Relaxed structures from a DFT study of dicobalt hexacarbonyl tert-butylacetylene adsorbed on bare α-Al2O3(0001)

They can include metastable forms and reference structures, such as a clean host or a free molecule. Learned potentials proposed many of the starting structures, and made any amorphous part.

A slab (Al56C12Co2H10O90), relaxed in r2SCAN+rVV10 with the first 35 atoms held:
170
Lattice="12.5758 0 0 -6.2879 10.891 0 0 0 31" pbc="T T F"
Al 0.001 0 5
Al 8.085 1.556 5
Al 3.594 3.112 5
Al -0.897 4.668 5
Al 7.187 6.224 5
Al 2.696 7.78 5
Al -1.796 9.335 5
O 11.002 0.59 5.137
O 1.299 1.069 5.137
O 3.871 1.453 5.137
O 6.511 2.146 5.137
O 9.383 2.625 5.137
O -0.621 3.009 5.137
O 2.019 3.702 5.137
O 4.892 4.181 5.137
O 7.464 4.565 5.137
O -2.472 5.258 5.137
O 0.401 5.737 5.137
O 2.972 6.121 5.137
O 5.612 6.814 5.137
O -4.091 7.293 5.137
O -1.519 7.677 5.137
O 1.121 8.369 5.137
O 3.994 8.848 5.137
O 6.565 9.233 5.137
O -3.37 9.925 5.137
O -0.498 10.404 5.137
O 2.074 10.789 5.137
Al 5.391 1.038 6.002
Al 0.899 2.594 6.002
Al 8.984 4.149 6.002
Al 4.492 5.705 6.002
Al 0.001 7.261 6.002
Al -4.49 8.817 6.002
Al 3.594 10.373 6.002
Al 2.695 0.519 6.276
Al 10.779 2.075 6.28
Al 6.289 3.633 6.287
Al 1.8 5.187 6.282
Al -2.696 6.741 6.284
Al 5.392 8.294 6.287
Al 0.901 9.854 6.285
O 4.286 0.057 7.275
O 6.791 0.548 7.296
O 9.585 0.935 7.294
O -0.231 1.621 7.261
O 2.299 2.12 7.264
O 5.108 2.484 7.275
O 7.874 3.171 7.281
O 10.38 3.673 7.28
O 0.606 4.052 7.278
O 3.383 4.737 7.27
O 5.904 5.23 7.293
O 8.697 5.596 7.28
O -1.111 6.283 7.285
O 1.403 6.786 7.285
O 4.212 7.159 7.291
O 6.975 7.841 7.277
O -3.088 8.341 7.282
O -0.278 8.717 7.284
O 2.479 9.392 7.294
O 4.982 9.897 7.275
O -4.774 10.267 7.279
Al 3.595 3.12 8.144
Al -1.791 9.333 8.143
Al 6.272 10.889 8.147
Al 8.078 1.558 8.185
Al -0.906 4.666 8.185
Al 7.198 6.231 8.192
Al 2.704 7.77 8.191
Al 5.403 1.036 8.612
Al 0.881 2.626 8.572
Al 8.984 4.145 8.563
Al 4.512 5.707 8.613
Al 0.018 7.248 8.581
Al -4.502 8.809 8.608
Al 3.584 10.363 8.589
O 1.058 0.985 9.382
O 3.866 1.624 9.44
O 2.213 3.584 9.442
O 4.719 4.057 9.446
O -1.498 7.874 9.448
O 6.552 9.446 9.445
O 8.367 0.094 9.507
O 11.152 0.473 9.492
O 6.709 2.031 9.464
O 9.198 2.553 9.518
O -0.621 3.224 9.46
O 7.504 4.749 9.508
O -2.309 5.131 9.49
O 0.229 5.635 9.493
O 2.989 6.327 9.476
O 5.819 6.71 9.495
O 8.307 7.183 9.455
O 1.287 8.246 9.506
O 3.815 8.756 9.509
O -3.154 9.851 9.469
O -0.71 10.321 9.548
Al 2.572 0.563 10.253
Al 10.805 2.07 10.497
Al 6.277 3.624 10.462
Al 1.833 5.151 10.48
Al -2.701 6.729 10.467
Al 5.437 8.291 10.517
Al 0.895 9.851 10.514
Al 3.612 3.082 10.708
Al -1.777 9.27 10.692
Al 6.284 10.876 10.732
Al 8.065 1.539 10.771
Al -0.857 4.635 10.776
Al 7.196 6.264 10.8
Al 2.732 7.752 10.777
O 2.498 1.933 11.519
Al 8.984 4.132 11.545
O -2.91 8.22 11.534
O -4.718 10.48 11.463
O 9.603 1.131 11.634
O -0.351 1.518 11.61
O 5.11 2.627 11.558
O -2.003 3.546 11.626
O 0.666 4.185 11.619
O 3.233 4.598 11.606
O 6.063 5.113 11.608
O 8.72 5.801 11.624
O -1.275 6.176 11.612
O 1.611 6.638 11.645
O 4.255 7.328 11.641
O -0.288 8.897 11.632
O 2.299 9.283 11.646
O 5.19 9.781 11.643
O 6.939 0.444 11.659
O 7.665 3.06 11.662
Al 0.032 7.234 11.717
O 6.883 7.817 11.672
Al 3.603 10.359 11.704
Al 0.958 2.543 11.984
Al 4.502 5.678 11.993
Al -4.393 8.901 12.061
O -2.112 10.756 12.109
Al 5.509 1.137 12.276
C -2.508 10.469 13.38
H 6.535 2.574 13.606
O -3.465 9.701 13.582
O 1.505 2.438 13.954
O 4.551 5.308 14
C 5.837 1.997 14.233
C 2.605 2.452 14.348
C 4.445 4.256 14.491
O 0.476 9.024 14.625
C -0.24 9.912 14.637
Co 4.92 0.347 14.771
H 8.557 1.855 15.127
Co 4.15 2.677 15.105
C 5.922 1.752 15.568
H 8.173 0.324 15.93
H 7.385 4.005 15.855
C 8.271 1.401 16.078
C -2.282 10.643 16.148
C 6.961 2.008 16.617
H 9.072 1.572 16.8
C 3.714 2.819 16.826
C 7.151 3.519 16.804
O -2.884 10.272 17.043
H 6.254 3.983 17.218
H 7.979 3.702 17.493
H 6.488 0.265 17.816
C 6.601 1.344 17.945
O 3.385 2.996 17.905
H 5.672 1.739 18.356
H 7.393 1.517 18.676

A slab (Al56C12Co2H10O90), relaxed in r2SCAN+rVV10 with the first 35 atoms held:
170
Lattice="12.5758 0 0 -6.2879 10.891 0 0 0 31" pbc="T T F"
Al 0.001 0 5
Al 8.085 1.556 5
Al 3.594 3.112 5
Al -0.897 4.668 5
Al 7.187 6.224 5
Al 2.696 7.78 5
Al -1.796 9.335 5
O 11.002 0.59 5.137
O 1.299 1.069 5.137
O 3.871 1.453 5.137
O 6.511 2.146 5.137
O 9.383 2.625 5.137
O -0.621 3.009 5.137
O 2.019 3.702 5.137
O 4.892 4.181 5.137
O 7.464 4.565 5.137
O -2.472 5.258 5.137
O 0.401 5.737 5.137
O 2.972 6.121 5.137
O 5.612 6.814 5.137
O -4.091 7.293 5.137
O -1.519 7.677 5.137
O 1.121 8.369 5.137
O 3.994 8.848 5.137
O 6.565 9.233 5.137
O -3.37 9.925 5.137
O -0.498 10.404 5.137
O 2.074 10.789 5.137
Al 5.391 1.038 6.002
Al 0.899 2.594 6.002
Al 8.984 4.149 6.002
Al 4.492 5.705 6.002
Al 0.001 7.261 6.002
Al -4.49 8.817 6.002
Al 3.594 10.373 6.002
Al 2.696 0.521 6.281
Al 10.78 2.075 6.282
Al 6.287 3.631 6.285
Al 1.796 5.183 6.287
Al -2.693 6.742 6.283
Al 5.391 8.299 6.279
Al 0.898 9.855 6.285
O 4.28 0.063 7.28
O 6.786 0.561 7.276
O 9.589 0.935 7.276
O -0.212 1.628 7.267
O 2.305 2.122 7.284
O 5.099 2.488 7.281
O 7.864 3.171 7.283
O 10.38 3.675 7.282
O 0.612 4.05 7.285
O 3.375 4.74 7.292
O 5.893 5.228 7.285
O 8.696 5.597 7.277
O -1.114 6.281 7.293
O 1.402 6.777 7.293
O 4.2 7.153 7.284
O 6.973 7.84 7.27
O -3.083 8.338 7.279
O -0.286 8.71 7.288
O 2.482 9.394 7.287
O 4.99 9.891 7.275
O -4.768 10.272 7.259
Al 0.01 0.015 8.141
Al 8.078 1.549 8.171
Al 3.594 3.118 8.179
Al -0.898 4.657 8.187
Al 7.191 6.228 8.161
Al 2.696 7.774 8.157
Al -1.792 9.338 8.182
Al 5.378 1.035 8.575
Al 0.903 2.6 8.609
Al 8.977 4.148 8.571
Al 4.483 5.694 8.615
Al -0.01 7.251 8.597
Al -4.46 8.819 8.579
Al 3.591 10.379 8.601
O 11.191 0.485 9.429
O 6.596 9.468 9.397
O 8.351 0.104 9.451
O 1.119 0.968 9.452
O 3.88 1.65 9.498
O 6.662 2.022 9.488
O 9.188 2.538 9.476
O -0.623 3.225 9.468
O 2.201 3.604 9.481
O 4.699 4.068 9.469
O 7.465 4.768 9.477
O -2.321 5.136 9.505
O 0.217 5.64 9.507
O 5.763 6.721 9.471
O 8.286 7.189 9.455
O -1.519 7.879 9.488
O 1.294 8.259 9.472
O 3.82 8.708 9.487
O -3.183 9.817 9.461
O -0.684 10.319 9.491
O 3.005 6.345 9.552
Al 5.478 8.375 10.299
Al 2.666 0.507 10.482
Al 10.783 2.054 10.452
Al 6.267 3.626 10.463
Al 1.799 5.169 10.52
Al -2.719 6.751 10.487
Al 0.898 9.863 10.476
Al -0.004 0.013 10.713
Al 7.154 6.233 10.738
Al 2.643 7.798 10.717
Al 8.091 1.534 10.75
Al 3.558 3.103 10.759
Al -0.891 4.647 10.779
Al -1.83 9.327 10.767
O 5.149 9.746 11.513
O 6.962 0.443 11.635
O 9.614 1.085 11.557
O -0.409 1.514 11.589
O 2.431 1.999 11.624
O 5.09 2.707 11.641
O 7.677 3.067 11.611
O -2.029 3.538 11.633
Al 8.971 4.155 11.639
O 6.051 5.113 11.594
O 8.671 5.82 11.622
O -1.31 6.183 11.643
O 1.569 6.683 11.646
O 6.727 7.765 11.554
O -2.97 8.232 11.626
O -0.287 8.914 11.614
O 2.323 9.312 11.602
O -4.796 10.441 11.594
O -2.216 10.855 11.633
Al 5.376 1.038 11.666
O 0.62 4.214 11.659
O 3.193 4.622 11.663
Al -0.019 7.258 11.815
Al 0.872 2.561 12.015
O 4.115 7.334 11.956
Al -4.541 8.795 11.979
Al 3.632 10.348 12.04
Al 4.531 5.503 12.199
C 4.228 7.515 13.295
H 9.983 0.966 13.561
O 4.547 6.396 13.827
O -4.989 8.833 13.928
O 0.593 2.066 14.038
C 10.191 0.048 14.129
O 0.999 8.153 14.229
C 2.073 8.54 14.312
C 6.717 9.482 14.365
C 0.035 1.144 14.482
Co 3.734 9.007 14.542
H 7.687 1.225 14.917
Co 5.613 10.579 15.092
C 3.603 10.694 15.427
H 0.897 10.584 15.646
H 9.738 2.456 15.82
C 7.647 0.66 15.85
C 4.065 8.038 15.981
C 9.051 0.491 16.462
H 7.008 1.197 16.555
C 9.638 1.881 16.743
C 5.966 10.495 16.833
O 4.285 7.464 16.94
H 10.621 1.81 17.212
H 8.976 2.428 17.417
H 2.207 9.598 17.566
C 2.66 10.574 17.754
O 6.284 10.479 17.93
H 3.637 10.417 18.212
H 8.321 0.212 18.474
